Relaxed point defects in ErVO4 (I41/a)

Each is one defect in a periodic cell, named by the atoms that it adds and removes. Nearby atoms may have rearranged, and its site needn't be the most stable one. Unless it was free, the lattice is the bulk crystal's, which may come from another functional.

One O vacancy (Er10O39V10, charge +2), loosely relaxed in r2SCAN:
59
Lattice="7.4835 2.4945 -5.5305 -2.4945 7.4835 -5.5305 7.4835 2.4945 5.5305" pbc="T T T"
O 4.152 7.366 -7.781
Er 7.554 6.24 -6.984
V 4.619 8.154 -6.377
O 6.289 8.04 -6.092
O 1.269 7.992 -5.998
O 8.718 9.498 -5.992
O 6.311 5.511 -5.079
O 8.689 6.973 -5.069
O 3.784 7.124 -5.141
O 1.297 5.546 -5.006
O -1.345 6.971 -5.006
O 11.246 10.484 -5.047
Er 7.5 3.794 -4.257
V 5.05 6.186 -4.151
V 9.954 6.228 -4.153
Er 7.516 8.773 -4.182
Er 2.488 3.749 -4.144
V -0.046 6.23 -4.134
Er 2.361 8.796 -4.09
V 10.033 11.251 -4.103
O 9.247 4.915 -3.255
O -0.793 4.955 -3.261
O 4.278 4.977 -3.254
O 5.724 7.472 -3.282
O 5.898 2.513 -3.233
O 10.685 7.504 -3.244
O 9.219 9.976 -3.233
O 0.526 7.522 -3.134
O 3.3 2.517 -2.326
O 6.791 4.878 -2.294
O 1.767 4.973 -2.305
O 11.732 5.019 -2.266
O 3.186 7.523 -2.338
O 8.161 7.457 -2.35
O 13.235 7.537 -2.303
O 6.746 9.913 -2.29
V 2.525 1.241 -1.435
Er 4.994 3.748 -1.393
V 7.468 6.195 -1.39
V 2.489 6.251 -1.385
V 12.487 6.302 -1.373
Er 9.806 8.615 -1.427
Er 4.968 8.736 -1.399
Er 10.096 3.838 -1.285
O 1.263 1.995 -0.533
O 6.234 2.078 -0.517
O 3.787 5.519 -0.519
O 13.782 5.536 -0.525
O 8.811 5.561 -0.495
O 6.204 6.978 -0.519
O 11.247 7.093 -0.437
O 8.779 3.032 0.419
O 3.776 3.038 0.478
O 6.241 4.516 0.457
O 11.285 4.561 0.494
V 7.492 3.73 1.353
Er 4.971 6.208 1.355
O 6.738 2.426 2.215
O 8.253 4.996 2.267

One O vacancy (Er10O39V10, charge +1, atomic moments summing to 0.9 μB), loosely relaxed in r2SCAN:
59
Lattice="7.4835 2.4945 -5.5305 -2.4945 7.4835 -5.5305 7.4835 2.4945 5.5305" pbc="T T T"
O 4.187 7.332 -7.732
Er 7.485 6.234 -6.952
V 4.659 8.103 -6.299
O 6.356 8.094 -6.136
O 1.301 7.969 -5.973
O 3.75 9.529 -6.028
O 8.769 9.509 -6.005
O 6.283 5.521 -5.134
O 3.852 7.082 -5.081
O 1.293 5.522 -5.008
O -1.32 7.026 -5.014
O 8.694 6.973 -5.041
O 11.281 10.497 -5.047
Er 7.424 3.866 -4.292
Er 7.524 8.783 -4.176
Er 2.475 3.742 -4.143
V -0.044 6.24 -4.147
V 9.945 6.201 -4.141
Er 2.421 8.758 -4.106
V 10.051 11.248 -4.108
V 5.128 6.166 -3.912
O 4.167 4.853 -3.258
O -0.808 4.975 -3.28
O 10.699 7.474 -3.253
O 5.8 7.647 -3.265
O 5.906 2.51 -3.222
O 9.198 4.903 -3.226
O 9.277 9.958 -3.243
O 0.572 7.51 -3.135
O 6.614 5.062 -2.424
O 3.252 7.485 -2.356
O 3.279 2.475 -2.316
O 1.72 4.952 -2.276
O 11.746 4.972 -2.288
O 8.212 7.498 -2.315
O 13.209 7.521 -2.338
O 6.78 9.955 -2.275
V 2.53 1.242 -1.373
Er 4.97 3.728 -1.42
V 2.504 6.227 -1.409
V 7.442 6.246 -1.419
V 12.473 6.29 -1.397
Er 9.864 8.631 -1.398
Er 5 8.761 -1.42
Er 10.109 3.828 -1.299
O 1.239 2.019 -0.525
O 3.783 5.5 -0.509
O 8.725 5.505 -0.53
O 13.761 5.515 -0.54
O 6.219 7.027 -0.496
O 11.168 6.999 -0.51
O 8.799 3.04 0.425
O 6.207 4.522 0.404
O 3.744 2.99 0.467
O 11.276 4.536 0.507
V 7.481 3.756 1.305
Er 4.965 6.219 1.352
O 6.741 2.483 2.213
O 8.204 5.017 2.24

One Er vacancy (Er9O40V10, charge -3), loosely relaxed in r2SCAN:
59
Lattice="7.4835 2.4945 -5.5305 -2.4945 7.4835 -5.5305 7.4835 2.4945 5.5305" pbc="T T T"
O 4.27 7.397 -7.779
O 5.776 9.94 -7.764
Er 7.465 6.189 -6.873
V 5.007 8.722 -6.904
O 1.336 8.006 -6.053
O 6.302 7.997 -6.002
O 3.742 9.487 -5.978
O 8.715 9.501 -6.022
O 6.105 5.558 -5.171
O -1.109 6.908 -5.178
O 11.297 10.464 -5.051
O 1.311 5.489 -5.024
O 3.685 6.976 -5.022
O 8.662 6.995 -5.048
Er 2.503 3.739 -4.16
V 9.972 6.237 -4.161
Er 2.483 8.725 -4.16
V 9.986 11.215 -4.162
V 0.007 6.24 -4.141
V 4.986 6.223 -4.136
Er 7.483 8.718 -4.14
O -0.752 4.936 -3.255
O 4.226 4.915 -3.25
O 5.741 7.535 -3.254
O 10.721 7.542 -3.279
O 0.757 7.552 -3.253
O 9.235 9.912 -3.277
O 5.658 2.357 -3.122
O 9.3 5.125 -3.122
O 3.222 2.553 -2.302
O 11.743 4.918 -2.302
O 1.721 4.966 -2.277
O 3.269 7.493 -2.281
O 13.23 7.482 -2.318
O 6.726 9.974 -2.318
O 6.692 5.021 -2.232
O 8.205 7.566 -2.249
V 2.502 1.261 -1.392
Er 5.031 3.717 -1.426
Er 9.938 3.759 -1.427
V 2.493 6.232 -1.385
V 7.465 6.241 -1.376
V 12.464 6.213 -1.398
Er 9.982 8.724 -1.385
Er 5.011 8.766 -1.346
O 1.287 2.034 -0.531
O 13.684 5.445 -0.539
O 3.757 5.459 -0.492
O 8.729 5.471 -0.452
O 11.141 6.95 -0.519
O 6.172 6.961 -0.468
O 3.793 2.985 0.484
O 8.765 2.998 0.486
O 6.199 4.479 0.489
O 11.173 4.489 0.486
V 7.484 3.739 1.38
Er 4.987 6.246 1.39
O 6.741 2.458 2.276
O 8.222 5.022 2.273

One Er vacancy (Er9O40V10, charge -2, atomic moments summing to 0.9 μB), relaxed in r2SCAN:
59
Lattice="7.4835 2.4945 -5.5305 -2.4945 7.4835 -5.5305 7.4835 2.4945 5.5305" pbc="T T T"
O 4.265 7.394 -7.782
O 5.762 9.92 -7.774
Er 7.476 6.186 -6.892
V 4.99 8.713 -6.901
O 1.337 8 -6.049
O 6.307 7.986 -6.01
O 3.734 9.486 -5.974
O 8.716 9.491 -6.014
O 6.11 5.57 -5.188
O -1.113 6.899 -5.195
O 1.309 5.49 -5.024
O 3.686 6.977 -5.023
O 8.663 6.975 -5.046
O 11.296 10.484 -5.046
Er 2.501 3.744 -4.159
V 9.98 6.238 -4.16
Er 2.483 8.722 -4.158
V 9.978 11.215 -4.161
V 0.007 6.236 -4.141
V 4.986 6.231 -4.136
Er 7.486 8.712 -4.142
O -0.748 4.93 -3.261
O 0.744 7.548 -3.252
O 5.736 7.539 -3.257
O 10.72 7.542 -3.277
O 9.235 9.915 -3.276
O 4.24 4.92 -3.25
O 5.638 2.366 -3.107
O 9.318 5.118 -3.107
O 3.232 2.558 -2.291
O 11.738 4.912 -2.292
O 1.732 4.961 -2.281
O 3.26 7.495 -2.284
O 13.225 7.486 -2.325
O 8.209 7.568 -2.251
O 6.731 9.968 -2.324
O 6.707 5.038 -2.241
V 2.51 1.242 -1.396
Er 5.04 3.736 -1.41
Er 9.929 3.743 -1.415
V 2.492 6.231 -1.386
V 7.477 6.249 -1.373
V 12.456 6.23 -1.401
Er 9.982 8.724 -1.385
Er 5 8.771 -1.361
O 1.3 2.02 -0.525
O 3.756 5.467 -0.483
O 13.67 5.46 -0.528
O 6.165 6.972 -0.477
O 11.139 6.954 -0.516
O 8.734 5.474 -0.448
O 3.802 2.99 0.488
O 8.76 2.985 0.479
O 6.207 4.492 0.483
O 11.165 4.485 0.49
V 7.484 3.738 1.376
Er 4.984 6.25 1.389
O 6.736 2.465 2.277
O 8.229 5.013 2.275

One V vacancy (Er10O40V9, charge -5), loosely relaxed in r2SCAN:
59
Lattice="7.4835 2.4945 -5.5305 -2.4945 7.4835 -5.5305 7.4835 2.4945 5.5305" pbc="T T T"
O 5.711 9.976 -7.868
O 4.269 7.638 -7.664
Er 7.556 6.112 -6.984
V 5.104 8.901 -6.648
O 1.092 8.011 -6.173
O 6.277 7.686 -6.021
O 8.691 9.429 -6.023
O 6.184 10.01 -5.39
O 1.361 5.475 -5.06
O 3.633 6.997 -5.059
O 6.344 5.441 -5.026
O -1.361 7.032 -5.025
O 8.755 6.957 -5.005
O 11.195 10.509 -5.005
V -0.008 6.23 -4.28
V 4.997 6.241 -4.275
Er 7.483 3.742 -4.154
Er 7.386 8.694 -4.208
Er 2.526 3.647 -4.096
Er 2.457 8.827 -4.1
V 9.98 6.231 -4.036
V 9.975 11.231 -4.03
O 5.781 2.607 -3.283
O -0.649 4.948 -3.322
O 9.185 4.885 -3.28
O 4.269 5.02 -3.301
O 0.715 7.454 -3.307
O 5.636 7.528 -3.322
O 10.736 7.593 -3.25
O 9.213 9.868 -3.246
O 13.29 7.6 -2.38
O 6.665 9.865 -2.375
O 3.536 2.542 -2.283
O 1.798 4.944 -2.278
O 11.437 4.927 -2.279
O 6.764 4.989 -2.337
O 3.192 7.523 -2.283
O 8.201 7.332 -2.134
V 2.327 1.362 -1.655
V 12.638 6.122 -1.662
Er 4.917 8.852 -1.454
V 2.494 6.236 -1.388
Er 9.979 8.729 -1.391
Er 9.857 3.667 -1.324
Er 5.113 3.814 -1.326
V 7.366 6.068 -1.118
O 11.376 6.951 -0.65
O 3.781 5.538 -0.493
O 6.193 7.285 -0.486
O 1.251 1.972 -0.438
O 6.121 2.064 -0.397
O 8.844 5.418 -0.4
O 13.719 5.518 -0.447
O 6.291 4.958 0.139
O 3.783 3.092 0.545
O 11.184 4.393 0.55
Er 5.083 6.278 1.323
O 6.271 2.549 2.611
O 8.694 4.935 2.611

One V vacancy (Er10O40V9, charge -4, atomic moments summing to 0.8 μB), loosely relaxed in r2SCAN:
59
Lattice="7.4835 2.4945 -5.5305 -2.4945 7.4835 -5.5305 7.4835 2.4945 5.5305" pbc="T T T"
O 5.7 9.981 -7.869
O 4.229 7.613 -7.742
Er 7.562 6.119 -6.975
V 5.058 8.818 -6.763
O 6.293 7.768 -6.091
O 1.104 7.995 -6.139
O 3.658 9.511 -5.951
O 8.755 9.452 -6
O 6.282 10.117 -5.341
O 3.652 6.96 -5.098
O 1.336 5.476 -5.044
O 6.279 5.465 -5.039
O -1.371 7.038 -5.021
O 8.723 6.97 -5.003
O 11.204 10.512 -5.038
V -0.034 6.225 -4.264
V 4.966 6.231 -4.216
Er 2.401 8.715 -4.232
Er 7.373 8.75 -4.206
Er 2.476 3.632 -4.052
Er 7.506 3.773 -4.143
V 9.983 6.24 -4.087
V 9.987 11.235 -4.054
O 5.786 2.602 -3.297
O -0.68 4.933 -3.323
O 4.246 4.995 -3.264
O 0.697 7.447 -3.288
O 5.64 7.544 -3.322
O 9.281 4.911 -3.239
O 10.739 7.541 -3.213
O 9.194 9.902 -3.244
O 6.776 5.013 -2.359
O 13.25 7.607 -2.35
O 1.762 4.95 -2.27
O 11.716 4.879 -2.264
O 3.211 7.488 -2.327
O 6.635 9.883 -2.335
O 3.499 2.542 -2.244
O 8.183 7.365 -2.118
V 2.325 1.367 -1.615
V 12.547 6.24 -1.525
V 2.508 6.227 -1.396
Er 9.887 8.722 -1.407
Er 4.918 8.798 -1.427
Er 9.882 3.641 -1.273
Er 5.128 3.806 -1.323
V 7.386 6.078 -1.128
O 11.287 6.949 -0.577
O 3.778 5.51 -0.485
O 13.761 5.568 -0.497
O 6.192 7.268 -0.483
O 1.284 2.008 -0.389
O 8.856 5.44 -0.413
O 6.299 4.937 0.128
O 3.812 3.079 0.539
O 11.214 4.444 0.544
Er 5.083 6.241 1.294
O 6.318 2.478 2.453
O 8.643 4.932 2.633

One interstitial Er atom (Er11O40V10, charge +3), loosely relaxed in r2SCAN:
61
Lattice="7.4835 2.4945 -5.5305 -2.4945 7.4835 -5.5305 7.4835 2.4945 5.5305" pbc="T T T"
O 4.125 7.533 -8.027
O 5.769 10.057 -7.85
Er 7.536 6.218 -7.085
V 4.932 8.776 -7.042
O 6.156 7.912 -6.199
O 3.677 9.373 -6.041
O 1.351 7.889 -5.929
O 8.483 9.514 -5.921
O 1.183 5.457 -5.26
O 8.87 6.983 -5.281
O -1.256 7.106 -5.115
O 11.389 10.489 -5.118
O 3.598 6.786 -5.005
O 6.443 5.765 -4.949
Er 2.553 4.146 -4.295
V -0.026 6.248 -4.26
Er 7.374 8.144 -4.328
V 10.054 6.206 -4.242
Er 7.464 3.845 -4.133
V 4.971 6.218 -4.145
Er 2.53 8.623 -4.133
V 10.304 11.178 -4.022
O 4.392 4.845 -3.28
O -0.755 4.995 -3.341
O 9.244 4.997 -3.333
O 0.75 7.464 -3.325
O 10.785 7.454 -3.312
O 9.229 9.926 -3.347
O 5.524 7.582 -3.249
O 5.895 2.533 -3.119
O 13.377 7.441 -2.484
O 1.765 5.037 -2.369
O 8.229 7.413 -2.388
O 11.704 4.917 -2.31
O 3.186 2.384 -2.195
O 6.815 4.981 -2.191
O 3.115 7.488 -2.15
O 6.802 10.009 -2.17
Er 9.992 3.724 -1.595
V 12.535 6.203 -1.506
Er 9.961 8.718 -1.528
Er 4.968 3.712 -1.388
Er 5.007 8.749 -1.374
V 2.381 6.234 -1.261
V 7.584 6.215 -1.299
V 2.494 1.226 -1.068
O 11.335 7.039 -0.606
O 8.951 5.423 -0.466
O 3.737 5.479 -0.488
O 13.773 5.591 -0.497
O 6.266 6.992 -0.486
O 1.134 2.052 -0.426
O 3.773 2.851 0.406
O 6.079 4.471 0.408
O 8.383 2.882 0.546
O 11.547 4.574 0.604
Er 5 6.238 1.312
V 7.189 3.779 1.479
Er 9.993 3.636 1.627
O 8.319 5.013 2.13
O 6.596 2.465 2.408

One interstitial Er atom (Er11O40V10, charge +2, atomic moments summing to 0.9 μB), loosely relaxed in r2SCAN:
61
Lattice="7.4835 2.4945 -5.5305 -2.4945 7.4835 -5.5305 7.4835 2.4945 5.5305" pbc="T T T"
O 5.772 9.944 -7.878
O 4.249 7.495 -7.801
Er 7.529 6.144 -7.038
V 5.054 8.713 -6.906
O 6.374 7.898 -6.137
O 1.608 8.029 -6.008
O 8.78 9.516 -6.048
O 3.905 9.607 -5.897
O 1.218 5.605 -5.183
O 8.767 6.85 -5.182
O 6.203 5.495 -5.063
O 3.786 6.952 -5.062
O -1.097 7.165 -5.062
O 6.31 10.347 -5.09
O 11.528 10.494 -5.103
V 10.194 11.328 -4.42
Er 2.424 4.084 -4.321
Er 7.563 8.375 -4.319
Er 7.406 3.767 -4.128
V 4.997 6.224 -4.105
V 9.962 6.182 -4.116
V 0.031 6.268 -4.109
Er 2.584 8.683 -4.13
O 9.351 10.041 -3.524
O -0.765 4.937 -3.352
O 10.75 7.513 -3.357
O 4.194 4.911 -3.271
O 5.794 7.541 -3.275
O 5.699 2.46 -3.242
O 9.162 4.929 -3.222
O 0.83 7.533 -3.229
O 1.653 5.05 -2.436
O 8.332 7.405 -2.432
O 6.646 4.924 -2.309
O 11.716 4.996 -2.341
O 13.222 7.449 -2.266
O 3.348 7.52 -2.312
O 2.989 2.633 -2.032
O 6.996 9.823 -2.027
Er 9.99 3.731 -1.464
V 7.485 6.198 -1.485
V 2.502 6.253 -1.485
Er 9.949 8.795 -1.507
Er 4.843 3.692 -1.415
V 12.425 6.23 -1.368
Er 5.151 8.753 -1.413
V 2.501 1.238 -0.766
O 11.096 7.039 -0.604
O 0.906 1.932 -0.463
O 8.692 5.426 -0.518
O 3.701 5.468 -0.544
O 6.283 6.973 -0.541
O 13.584 5.341 -0.37
O 5.934 4.436 0.436
O 11.174 4.598 0.447
O 3.599 2.781 0.463
V 7.283 3.604 1.103
Er 4.997 6.223 1.341
O 8.112 4.903 1.999
Er 9.977 3.731 2.061
O 6.788 2.501 2.287

One interstitial V atom (Er10O40V11, charge +5), loosely relaxed in r2SCAN:
61
Lattice="7.4835 2.4945 -5.5305 -2.4945 7.4835 -5.5305 7.4835 2.4945 5.5305" pbc="T T T"
O 4.137 7.567 -7.832
O 5.766 9.985 -7.839
V 4.988 8.749 -6.907
Er 7.462 6.196 -6.85
O 8.834 9.31 -6.119
O 6.226 7.938 -5.981
O 1.284 7.972 -5.959
O 1.251 5.428 -5.065
O 3.716 7.033 -5.057
O 6.227 5.472 -4.983
O -1.231 7.006 -4.976
O 8.851 7.141 -4.895
V 9.962 8.801 -4.866
O 11.032 10.34 -4.836
Er 2.405 3.644 -4.209
Er 7.498 3.751 -4.162
Er 2.568 8.849 -4.202
V 0.044 6.216 -4.133
V 4.936 6.245 -4.147
V 10.062 6.123 -4.019
Er 7.132 8.649 -4.043
V 9.808 11.407 -3.899
O 10.788 7.737 -3.476
O 9.116 9.697 -3.455
O 5.721 2.721 -3.285
O 9.263 4.825 -3.272
O -0.677 5.016 -3.14
O 3.958 5.18 -3.076
O 1.031 7.278 -3.087
O 5.635 7.437 -3.139
O 3.446 2.215 -2.501
O 11.605 5.186 -2.451
O 1.704 4.729 -2.344
O 6.719 4.989 -2.299
O 8.294 7.404 -2.294
O 3.282 7.726 -2.346
O 13.183 7.578 -2.192
O 6.769 9.866 -2.168
V 2.518 6.217 -2.025
V 2.516 1.198 -1.357
Er 9.95 3.688 -1.409
Er 5.04 3.817 -1.383
V 7.471 6.222 -1.352
V 12.459 6.263 -1.357
Er 9.977 8.711 -1.331
Er 5.004 8.77 -1.31
O 3.627 5.675 -0.564
O 1.303 2.063 -0.483
O 6.232 2.083 -0.494
O 8.736 5.401 -0.483
O 13.718 5.446 -0.496
O 6.21 7.024 -0.437
O 11.189 6.985 -0.423
O 3.71 3.069 0.405
O 11.288 4.449 0.417
O 8.864 2.989 0.472
O 6.15 4.502 0.475
V 7.504 3.737 1.292
Er 5.302 6.286 1.493
O 6.841 2.482 2.251
O 8.174 4.965 2.283

One interstitial V atom (Er10O40V11, charge +4, atomic moments summing to 0.9 μB), loosely relaxed in r2SCAN:
61
Lattice="7.4835 2.4945 -5.5305 -2.4945 7.4835 -5.5305 7.4835 2.4945 5.5305" pbc="T T T"
O 4.171 7.549 -7.829
O 5.734 9.99 -7.819
Er 7.492 6.225 -6.854
V 4.978 8.746 -6.89
O 8.767 9.325 -6.106
O 6.231 7.939 -5.979
O 1.257 7.967 -5.992
O 3.704 9.543 -6.02
O 1.271 5.455 -5.071
O 3.708 7.021 -5.065
O 6.267 5.483 -4.989
O -1.289 6.987 -4.991
O 8.903 7.134 -4.876
V 9.982 8.767 -4.846
O 11.023 10.334 -4.847
Er 2.425 3.695 -4.198
Er 7.486 3.743 -4.172
V 0.036 6.246 -4.157
V 4.945 6.229 -4.16
Er 2.547 8.795 -4.193
Er 7.155 8.643 -4.052
V 10.113 6.102 -3.973
V 9.79 11.391 -3.916
O 10.816 7.735 -3.434
O 9.113 9.722 -3.42
O 5.724 2.686 -3.284
O 9.243 4.823 -3.276
O 0.91 7.387 -3.172
O 5.625 7.448 -3.152
O -0.647 5.023 -3.149
O 4.053 5.112 -3.142
O 3.432 2.235 -2.504
O 11.566 5.22 -2.479
O 1.756 4.736 -2.307
O 6.741 4.978 -2.286
O 8.293 7.411 -2.3
O 3.228 7.721 -2.313
O 13.221 7.584 -2.205
O 6.732 9.869 -2.197
V 2.521 6.217 -1.843
V 2.495 1.2 -1.391
Er 9.942 3.672 -1.405
Er 5.041 3.813 -1.392
V 7.489 6.221 -1.352
V 12.468 6.275 -1.385
Er 4.978 8.743 -1.325
Er 9.979 8.723 -1.341
O 3.719 5.635 -0.556
O 1.293 2.053 -0.499
O 8.766 5.42 -0.486
O 13.695 5.44 -0.508
O 6.227 7.024 -0.444
O 11.212 7 -0.449
O 3.716 3.041 0.414
O 11.263 4.46 0.415
O 8.814 2.974 0.472
O 6.177 4.508 0.474
V 7.495 3.738 1.325
Er 5.31 6.306 1.485
O 6.784 2.495 2.273
O 8.201 4.975 2.286

O in place of one Er atom (Er9O41V10, charge +1), loosely relaxed in r2SCAN:
60
Lattice="7.4835 2.4945 -5.5305 -2.4945 7.4835 -5.5305 7.4835 2.4945 5.5305" pbc="T T T"
O 4.111 7.484 -7.792
O 5.659 9.784 -7.745
Er 7.587 6.22 -6.908
V 4.902 8.661 -6.782
O 8.569 9.385 -6.067
O 1.274 7.979 -6.035
O 6.192 7.776 -5.889
O 6.236 5.566 -5.087
O -1.226 6.931 -5.091
O 6.148 10.353 -5.068
O 1.28 5.468 -5.034
O 3.672 7.041 -5.025
O 8.741 6.986 -5.004
O 11.136 10.65 -4.91
O 6.569 3.549 -4.761
Er 2.485 3.745 -4.146
V -0.031 6.242 -4.146
V 9.972 6.167 -4.119
V 4.972 6.305 -4.146
Er 7.423 8.624 -4.134
Er 2.447 8.721 -4.122
V 9.769 11.236 -4.047
O 5.791 3.057 -3.787
O 4.309 4.984 -3.258
O 9.167 9.808 -3.297
O -0.702 4.929 -3.2
O 9.298 4.961 -3.228
O 0.735 7.51 -3.237
O 5.694 7.516 -3.171
O 10.917 7.329 -2.992
O 3.76 2.346 -2.526
O 8.243 7.47 -2.277
O 13.333 7.563 -2.279
O 6.732 9.899 -2.288
O 1.89 4.861 -2.244
O 11.727 4.891 -2.202
O 3.222 7.492 -2.2
O 6.776 4.993 -2.133
V 12.105 6.479 -1.729
V 2.619 1.228 -1.554
Er 9.802 3.634 -1.439
Er 5.031 3.894 -1.273
V 2.465 6.225 -1.321
V 7.491 6.239 -1.282
Er 5.011 8.736 -1.323
Er 9.871 8.73 -1.33
O 1.542 2.116 -0.658
O 6.1 2.054 -0.497
O 13.671 5.581 -0.47
O 8.81 5.457 -0.434
O 6.158 6.99 -0.421
O 11.205 7.029 -0.411
O 3.743 5.57 -0.33
O 11.107 4.341 0.428
O 3.824 3.016 0.531
O 6.246 4.537 0.59
V 7.493 3.712 1.45
Er 5.01 6.347 1.457
O 8.409 4.923 2.328
O 6.692 2.479 2.361

O in place of one Er atom (Er9O41V10, charge +3), loosely relaxed in r2SCAN:
60
Lattice="7.4835 2.4945 -5.5305 -2.4945 7.4835 -5.5305 7.4835 2.4945 5.5305" pbc="T T T"
O 4.093 7.534 -7.79
O 5.664 9.796 -7.766
Er 7.594 6.157 -6.847
V 4.916 8.693 -6.773
O 8.567 9.355 -6.088
O 1.204 7.888 -6.021
O 6.185 7.78 -5.883
O 6.226 5.593 -5.052
O 1.34 5.297 -4.979
O 3.645 7.042 -5.037
O 8.743 6.983 -4.97
O 11.139 10.672 -4.922
O 6.562 3.591 -4.733
Er 2.413 8.75 -4.209
Er 2.631 3.646 -4.099
V 0.112 6.046 -4.061
V 9.977 6.15 -4.113
V 4.944 6.333 -4.134
Er 7.406 8.634 -4.126
V 9.798 11.207 -4.007
O 5.78 3.09 -3.775
O 0.651 7.471 -3.338
O 9.186 9.762 -3.294
O 9.309 4.93 -3.236
O 4.314 4.999 -3.235
O 5.633 7.576 -3.174
O -0.678 4.885 -3.115
O 10.889 7.318 -2.976
O 3.776 2.317 -2.495
O 1.875 4.857 -2.251
O 3.128 7.488 -2.281
O 13.301 7.585 -2.288
O 6.673 9.905 -2.313
O 11.741 4.86 -2.208
O 8.217 7.503 -2.154
O 6.718 5.238 -2.067
V 12.122 6.455 -1.717
V 2.596 1.189 -1.564
Er 4.765 8.834 -1.51
Er 9.85 3.61 -1.444
Er 5.047 3.911 -1.271
V 2.466 6.208 -1.329
Er 9.933 8.739 -1.313
V 7.582 6.284 -1.139
O 1.518 2.031 -0.62
O 6.12 2.105 -0.482
O 8.916 5.422 -0.481
O 13.67 5.642 -0.464
O 3.802 5.626 -0.362
O 11.241 7.009 -0.394
O 6.12 7.365 -0.256
O 6.328 8.769 0.154
O 8.644 2.898 0.442
O 3.833 3.051 0.49
O 11.139 4.291 0.456
O 6.35 4.783 0.49
V 7.504 3.797 1.379
Er 4.9 6.342 1.519
O 6.612 2.599 2.262
O 8.433 4.924 2.323

O in place of one Er atom (Er9O41V10, charge -1), loosely relaxed in r2SCAN:
60
Lattice="7.4835 2.4945 -5.5305 -2.4945 7.4835 -5.5305 7.4835 2.4945 5.5305" pbc="T T T"
O 4.132 7.445 -7.818
O 5.551 9.811 -7.789
Er 7.523 6.163 -6.926
V 4.774 8.498 -6.653
O 1.352 7.979 -6.082
O 6.31 8.027 -6.079
O 8.678 9.491 -6.063
O 6.188 5.611 -5.15
O -1.065 6.907 -5.225
O 3.856 7.174 -5.21
O 8.649 6.984 -5.06
O 1.376 5.508 -5.007
O 11.205 10.606 -4.936
Er 2.521 3.751 -4.173
V 0.014 6.225 -4.164
V 9.947 6.236 -4.159
V 5.02 6.258 -4.173
Er 7.47 8.684 -4.169
Er 2.421 8.767 -4.148
V 9.896 11.253 -4.061
O 7.279 2.76 -3.421
O -0.747 4.928 -3.28
O 4.213 5.009 -3.271
O 10.693 7.542 -3.261
O 5.728 7.56 -3.277
O 9.182 9.897 -3.291
O 9.288 5.074 -3.16
O 0.696 7.538 -3.226
O 5.87 2.612 -3.121
O 3.547 2.42 -2.51
O 6.735 9.945 -2.353
O 1.772 4.907 -2.277
O 11.73 4.945 -2.284
O 3.24 7.534 -2.312
O 8.168 7.544 -2.252
O 13.224 7.548 -2.328
O 6.68 5.052 -2.197
V 2.616 1.223 -1.527
Er 9.931 3.78 -1.442
Er 4.976 3.87 -1.355
V 12.49 6.249 -1.418
V 2.462 6.262 -1.43
Er 9.931 8.624 -1.38
Er 5.009 8.804 -1.373
V 7.44 6.256 -1.326
O 1.494 2.098 -0.668
O 13.749 5.528 -0.587
O 8.76 5.495 -0.452
O 3.732 5.584 -0.467
O 6.126 7 -0.46
O 11.209 6.988 -0.47
O 6.111 2.097 -0.43
O 8.735 2.974 0.418
O 11.228 4.471 0.433
O 3.793 3.045 0.478
O 6.221 4.551 0.499
V 7.497 3.747 1.355
Er 4.976 6.257 1.398
O 6.729 2.488 2.25
O 8.304 4.978 2.271

O in place of one Er atom (Er9O41V10, charge -3), loosely relaxed in r2SCAN:
60
Lattice="7.4835 2.4945 -5.5305 -2.4945 7.4835 -5.5305 7.4835 2.4945 5.5305" pbc="T T T"
O 5.811 9.922 -7.761
O 4.335 7.306 -7.701
Er 7.453 6.212 -6.884
V 4.996 8.728 -6.891
O 1.355 8.054 -6.082
O 6.319 8.019 -5.997
O 8.712 9.509 -6.048
O 3.836 9.514 -5.845
O 6.089 5.559 -5.192
O -1.127 6.925 -5.174
O 8.665 7.004 -5.059
O 11.264 10.471 -5.062
O 1.297 5.518 -5.04
O 3.663 6.978 -5.009
Er 2.505 3.778 -4.171
V 9.968 6.246 -4.172
Er 2.497 8.744 -4.154
Er 7.507 8.744 -4.159
V 10.004 11.274 -4.21
V 4.986 6.245 -4.144
V -0.004 6.257 -4.143
O 5.913 2.86 -3.822
O -0.746 4.935 -3.269
O 10.715 7.544 -3.277
O 0.767 7.566 -3.267
O 5.753 7.552 -3.271
O 9.27 9.943 -3.295
O 4.216 4.979 -3.211
O 9.283 5.127 -3.148
O 5.755 2.036 -2.611
O 3.286 2.589 -2.374
O 13.244 7.488 -2.357
O 11.721 4.943 -2.334
O 1.72 4.979 -2.291
O 3.274 7.534 -2.273
O 8.202 7.58 -2.264
O 6.758 9.987 -2.332
O 6.705 5.025 -2.212
V 2.543 1.299 -1.454
Er 9.921 3.769 -1.453
Er 5.027 3.782 -1.367
V 12.458 6.234 -1.444
V 2.493 6.252 -1.405
V 7.466 6.263 -1.373
Er 9.978 8.738 -1.395
Er 5.043 8.784 -1.38
O 1.339 2.072 -0.583
O 13.704 5.453 -0.644
O 3.742 5.491 -0.477
O 8.74 5.503 -0.459
O 6.163 6.981 -0.475
O 11.153 6.957 -0.519
O 3.806 3.012 0.476
O 8.797 3.035 0.489
O 6.202 4.52 0.497
O 11.16 4.471 0.452
V 7.494 3.75 1.369
Er 4.986 6.253 1.402
O 6.764 2.48 2.283
O 8.242 5.03 2.265
